Relaxed surfaces of BaRh2Ge2 (I4/mmm)

Miller indices refer to the conventional cell with roughly a = 4.2 Å, c = 12.3 Å. A slab's termination, or an adsorbate's site, needn't be the most stable one. Unless it was free, the lattice is the bulk crystal's, which may come from another functional.

A (001) slab with OH added as an adsorbate (4 Ba, 8 Ge, 1 H, 1 O and 8 Rh atoms), relaxed in RPBE with the first 11 atoms held:
22
Lattice="6.0198 0 0 0 6.0198 0 0 0 28.1164" pbc="T T F"
Ba 0 0 7.001
Ge 3.01 0 8.412
Ge 0 3.01 8.412
Rh 1.515 1.515 9.719
Rh 4.505 1.515 9.719
Rh 1.515 4.505 9.719
Rh 4.505 4.505 9.719
Ge 0 0 10.952
Ge 3.01 3.01 10.967
Ba 3.01 0 12.808
Ba 0 3.01 12.808
Ge 3.01 3.008 14.622
Ge 0 6.014 14.606
Rh 1.495 1.498 15.844
Rh 4.525 1.498 15.844
Rh 1.497 4.515 15.851
Rh 4.523 4.515 15.851
Ge 3.01 0.003 17.081
Ge 0 3.005 17.114
Ba 3.01 3.078 19.147
O 3.01 4.272 21.065
H 3.01 4.675 21.943

A (001) slab with OH added as an adsorbate (4 Ba, 8 Ge, 1 H, 1 O and 8 Rh atoms), relaxed in RPBE with the first 11 atoms held:
22
Lattice="6.0198 0 0 0 6.0198 0 0 0 28.1164" pbc="T T F"
Ba 0 0 7.001
Ge 3.01 0 8.412
Ge 0 3.01 8.412
Rh 1.515 1.515 9.719
Rh 4.505 1.515 9.719
Rh 1.515 4.505 9.719
Rh 4.505 4.505 9.719
Ge 0 0 10.952
Ge 3.01 3.01 10.967
Ba 3.01 0 12.808
Ba 0 3.01 12.808
Ge 3.024 3.009 14.698
Ge 6.01 6.018 14.695
Rh 1.469 1.532 15.92
Rh 1.469 4.486 15.923
Rh 4.555 1.534 15.959
Rh 4.555 4.483 15.961
Ge 3.001 0 17.03
Ge 0.029 3.007 17.343
Ba 3.061 3.015 18.765
H 1.775 0.007 19.121
O 2.75 0.007 19.09

A (001) slab (4 Ba, 8 Ge and 8 Rh atoms), relaxed in RPBE with the first 11 atoms held:
20
Lattice="6.0198 0 0 0 6.0198 0 0 0 28.1164" pbc="T T F"
Ba 0 0 7.001
Ge 3.01 0 8.412
Ge 0 3.01 8.412
Rh 1.515 1.515 9.719
Rh 4.505 1.515 9.719
Rh 1.515 4.505 9.719
Rh 4.505 4.505 9.719
Ge 0 0 10.952
Ge 3.01 3.01 10.967
Ba 3.01 0 12.808
Ba 0 3.01 12.808
Ge 3.01 3.005 14.674
Ge 0 6.014 14.664
Rh 1.497 1.49 15.909
Rh 4.524 1.49 15.909
Rh 1.495 4.518 15.91
Rh 4.525 4.518 15.91
Ge 0 3.002 17.217
Ge 3.01 6.015 17.216
Ba 3.01 3.004 18.622
